Relaxed surfaces of MnPdGe (P-62m)

Miller indices refer to the conventional cell with roughly a = 6.7 Å, c = 3.6 Å. A slab's termination, or an adsorbate's site, needn't be the most stable one. Unless it was free, the lattice is the bulk crystal's, which may come from another functional.

A (11-21) slab (15 Ge, 15 Mn and 15 Pd atoms, net moment 57.4 μB), relaxed in r2SCAN with the first 15 atoms held:
45
Lattice="7.5582 0 0 -1.131 7.4731 0 0 0 25.3148" pbc="T T F"
Mn 6.942 2.897 10.6
Mn 1.825 7.297 10.6
Ge 5.545 0.588 10.818
Ge -0.248 5.57 10.818
Ge 3.531 4.105 12.044
Pd 1.894 2.202 12.096
Mn 0.06 0.07 12.48
Pd 5.922 4.597 12.632
Pd 3.659 6.544 12.632
Mn 4.722 1.877 13.053
Mn 1.149 4.949 13.053
Ge 2.648 0.15 13.27
Ge -0.248 2.641 13.27
Pd 3.659 4.255 14.548
Ge 5.296 6.158 14.497
Ge 0.201 0.233 6.905
Pd 5.082 5.91 7.505
Mn 3.017 3.508 7.741
Pd 2.451 0.602 7.882
Pd 0.228 2.513 7.882
Ge 5.574 3.542 8.056
Ge 2.668 6.041 8.056
Mn 5.266 0.91 8.168
Mn 0.112 5.342 8.168
Pd 0.085 0.099 9.585
Ge 1.775 2.064 9.661
Mn 4.697 5.462 10.047
Pd 4.228 2.607 10.131
Pd 1.945 4.57 10.131
Mn 1.775 2.064 14.934
Pd 6.63 1.123 15.154
Pd 0.118 6.724 15.154
Mn 6.421 3.939 15.452
Mn 2.933 6.938 15.452
Ge 4.377 2.159 15.648
Ge 1.48 4.651 15.648
Pd 5.321 6.186 17.036
Pd 2.861 1.088 17.287
Pd 0.647 2.991 17.287
Ge 0.486 0.565 17.416
Mn 3.489 4.057 17.37
Mn 5.62 1.521 17.802
Mn 0.663 5.784 17.802
Ge 6.11 4.069 18.138
Ge 3.108 6.65 18.138

A (10-11) slab (24 Ge, 24 Mn and 24 Pd atoms, net moment 92.9 μB), relaxed in r2SCAN:
72
Lattice="6.6169 0 0 0 13.5913 0 0 0 26.601" pbc="T T F"
Pd 1.736 12.939 7.644
Mn 4.673 9.053 7.744
Mn 1.334 2.28 7.773
Ge 3.28 11.089 7.997
Ge 6.581 4.399 8.127
Ge 6.304 0.394 8.247
Ge 3.486 6.961 8.338
Pd 5.726 11.597 8.332
Pd 2.401 4.819 8.393
Mn 3.87 0.088 8.815
Mn 0.578 6.845 8.805
Ge 3.394 2.655 9.128
Ge 0.112 9.424 9.055
Pd 2.504 9.1 9.462
Pd 5.798 2.428 9.616
Mn 4.737 4.957 9.868
Mn 1.381 11.664 9.935
Pd 1.666 0.966 10.196
Pd 5.028 7.818 10.281
Mn 4.611 10.694 10.531
Mn 1.361 3.868 10.606
Pd 2.495 6.459 10.808
Pd 5.776 13.268 10.831
Ge 0.023 6.172 11.292
Ge 3.3 12.964 11.28
Mn 3.823 1.961 11.743
Mn 0.568 8.775 11.727
Ge 3.24 8.624 11.802
Ge 0.02 1.796 11.851
Ge 6.591 11.356 12.243
Ge 3.324 4.564 12.25
Pd 5.757 4.113 12.412
Pd 2.421 10.936 12.447
Mn 4.75 6.696 13.09
Mn 1.408 13.478 13.1
Pd 5.015 9.693 13.244
Pd 1.706 2.993 13.358
Mn 1.441 5.991 13.511
Mn 4.717 12.799 13.501
Pd 5.73 1.75 14.154
Pd 2.449 8.573 14.189
Ge 3.283 1.33 14.358
Ge 0.016 8.122 14.351
Ge 6.548 4.063 14.799
Ge 3.328 10.891 14.75
Mn 3.877 3.911 14.874
Mn 0.515 10.725 14.859
Ge 3.331 6.515 15.309
Ge 6.609 13.314 15.321
Pd 5.803 6.227 15.793
Pd 2.467 13.009 15.77
Mn 4.669 8.818 15.995
Mn 1.302 1.993 16.07
Pd 1.72 4.868 16.32
Pd 4.975 11.72 16.405
Mn 4.689 1.022 16.666
Mn 1.428 7.729 16.733
Pd 2.489 10.258 16.985
Pd 5.812 3.586 17.139
Ge 3.421 3.263 17.546
Ge 0.086 10.032 17.473
Mn 3.886 5.841 17.796
Mn 0.561 12.598 17.787
Pd 5.71 7.868 18.208
Pd 2.417 1.089 18.269
Ge 0.178 5.725 18.263
Ge 2.995 12.292 18.354
Ge 3.273 8.287 18.474
Ge 6.588 1.598 18.604
Mn 4.643 10.407 18.828
Mn 1.364 3.634 18.857
Pd 5.045 13.338 18.957

A (20-21) slab (30 Ge, 30 Mn and 30 Pd atoms, net moment 116.6 μB), relaxed in r2SCAN:
90
Lattice="6.6169 0 0 0 18.57 0 0 0 25.5522" pbc="T T F"
Pd 1.716 17.262 7.572
Ge 3.262 2.746 7.788
Ge 0.001 12.025 7.802
Ge 6.457 0.189 7.865
Mn 4.476 5.025 8.027
Ge 3.314 9.35 8.017
Mn 1.154 14.374 7.998
Mn 3.906 -0.002 8.326
Ge 6.581 6.644 8.336
Ge 3.442 15.743 8.332
Pd 5.641 2.504 8.423
Mn 0.628 9.274 8.371
Pd 2.351 11.684 8.407
Pd 2.452 7.103 8.517
Pd 5.802 16.415 8.535
Mn 1.465 4.387 8.751
Mn 4.846 13.603 8.805
Pd 1.67 1.369 9.145
Pd 5.025 10.674 9.199
Mn 4.775 7.837 9.949
Mn 1.435 17.105 10.139
Ge 3.329 5.552 10.244
Ge 0.032 14.822 10.275
Pd 5.837 5.139 10.358
Pd 2.537 14.451 10.375
Pd 5.829 0.414 10.46
Ge 0.163 2.789 10.542
Mn 3.828 2.899 10.502
Pd 2.521 9.735 10.519
Ge 3.45 12.107 10.532
Mn 0.558 12.184 10.518
Ge 3.298 0.308 10.842
Mn 1.214 7.208 10.876
Ge 6.611 9.597 10.86
Mn 4.552 16.489 10.904
Pd 1.698 4.41 11.763
Pd 5.011 13.697 11.799
Ge 3.348 8.341 12.362
Mn 4.694 10.713 12.437
Ge 0.011 17.649 12.395
Mn 1.371 1.414 12.465
Pd 5.777 3.298 12.78
Mn 3.918 5.749 12.757
Ge 6.454 5.743 12.766
Pd 5.785 8.19 12.76
Pd 2.477 12.592 12.793
Mn 0.61 15.032 12.795
Ge 3.145 15.039 12.787
Pd 2.469 17.484 12.772
Mn 4.679 0.798 13.088
Mn 1.385 10.069 13.115
Ge 3.32 3.133 13.157
Ge 0.039 12.441 13.19
Pd 1.703 7.085 13.753
Pd 5.006 16.372 13.789
Mn 1.243 4.293 14.648
Ge 6.606 1.904 14.71
Ge 3.303 11.185 14.692
Mn 4.523 13.574 14.676
Mn 3.867 8.598 15.035
Ge 0.142 8.675 15.02
Pd 5.83 11.047 15.033
Ge 3.471 17.993 15.01
Pd 2.521 1.798 15.093
Mn 0.52 17.883 15.05
Pd 5.846 6.331 15.177
Pd 2.529 15.643 15.195
Ge 3.34 5.959 15.278
Ge 0.02 15.23 15.308
Mn 4.744 3.676 15.413
Mn 1.466 12.944 15.603
Pd 4.978 0.843 16.408
Pd 1.716 10.108 16.354
Mn 1.538 7.179 16.747
Mn 4.774 16.394 16.802
Pd 2.493 4.367 17.018
Pd 5.761 13.679 17.036
Pd 5.66 9.098 17.145
Pd 2.333 18.278 17.129
Mn 0.598 2.214 17.226
Ge 0.133 5.038 17.22
Mn 3.936 11.508 17.182
Ge 3.273 14.137 17.216
Ge 0.005 11.431 17.535
Mn 1.168 15.757 17.525
Mn 4.463 6.408 17.554
Ge 3.148 2.023 17.687
Ge 3.31 8.757 17.75
Ge 6.57 18.036 17.764
Pd 5.024 3.519 17.98

A (21-31) slab (18 Ge, 18 Mn and 18 Pd atoms, net moment 70.1 μB), relaxed in r2SCAN with the first 23 atoms held:
54
Lattice="7.5582 0 0 0.6344 9.8364 0 0 0 25.1866" pbc="T T F"
Mn 4.722 6.037 10.47
Mn 1.825 7.929 10.574
Ge 4.414 8.724 10.595
Ge 1.765 2.599 10.905
Pd 1.894 5.107 10.866
Ge 7.31 6.311 11.216
Pd 0.128 0.769 11.429
Pd 4.157 3.222 11.351
Mn 6.942 3.668 11.671
Mn 6.487 8.636 12.333
Mn 2.956 0.692 12.437
Ge 5.545 1.486 12.458
Pd 3.659 7.706 12.729
Ge 3.531 5.198 12.768
Ge 1.517 8.91 13.079
Pd 5.922 5.821 13.214
Pd 1.894 3.368 13.292
Mn 1.149 6.267 13.534
Mn 7.618 1.399 14.196
Mn 4.722 3.291 14.3
Ge 7.31 4.086 14.321
Pd 4.79 0.469 14.592
Ge 5.296 7.798 14.631
Ge 6.465 7.303 6.987
Pd 6.298 9.716 7.4
Ge 3.863 1.506 7.571
Pd 1.171 7.909 7.842
Pd 4.953 5.654 7.922
Mn 4.059 8.287 8.063
Ge 2.584 6.065 8.539
Mn 2.85 3.533 8.666
Mn 7.561 5.399 8.71
Ge 0.027 0.201 8.864
Ge 5.4 3.496 9.035
Pd 7.706 2.68 9.126
Pd 2.362 0.633 9.436
Pd 6.585 8.048 9.649
Mn 5.215 1.001 9.892
Ge 2.654 1.664 14.891
Pd 3.564 5.845 15.124
Pd 7.691 8.428 15.111
Mn 2.917 8.803 15.346
Mn 1.799 3.875 16.119
Mn 6.374 5.842 16.138
Ge 1.363 6.48 16.311
Pd 6.486 3.022 16.367
Ge 6.438 0.615 16.821
Pd 1.268 1.162 16.824
Ge 4.387 4.288 17.05
Pd 5.485 8.584 16.952
Mn 4.035 1.686 17.089
Mn 3.616 6.799 17.594
Mn 1.021 8.529 17.72
Ge 3.385 9.335 18.055
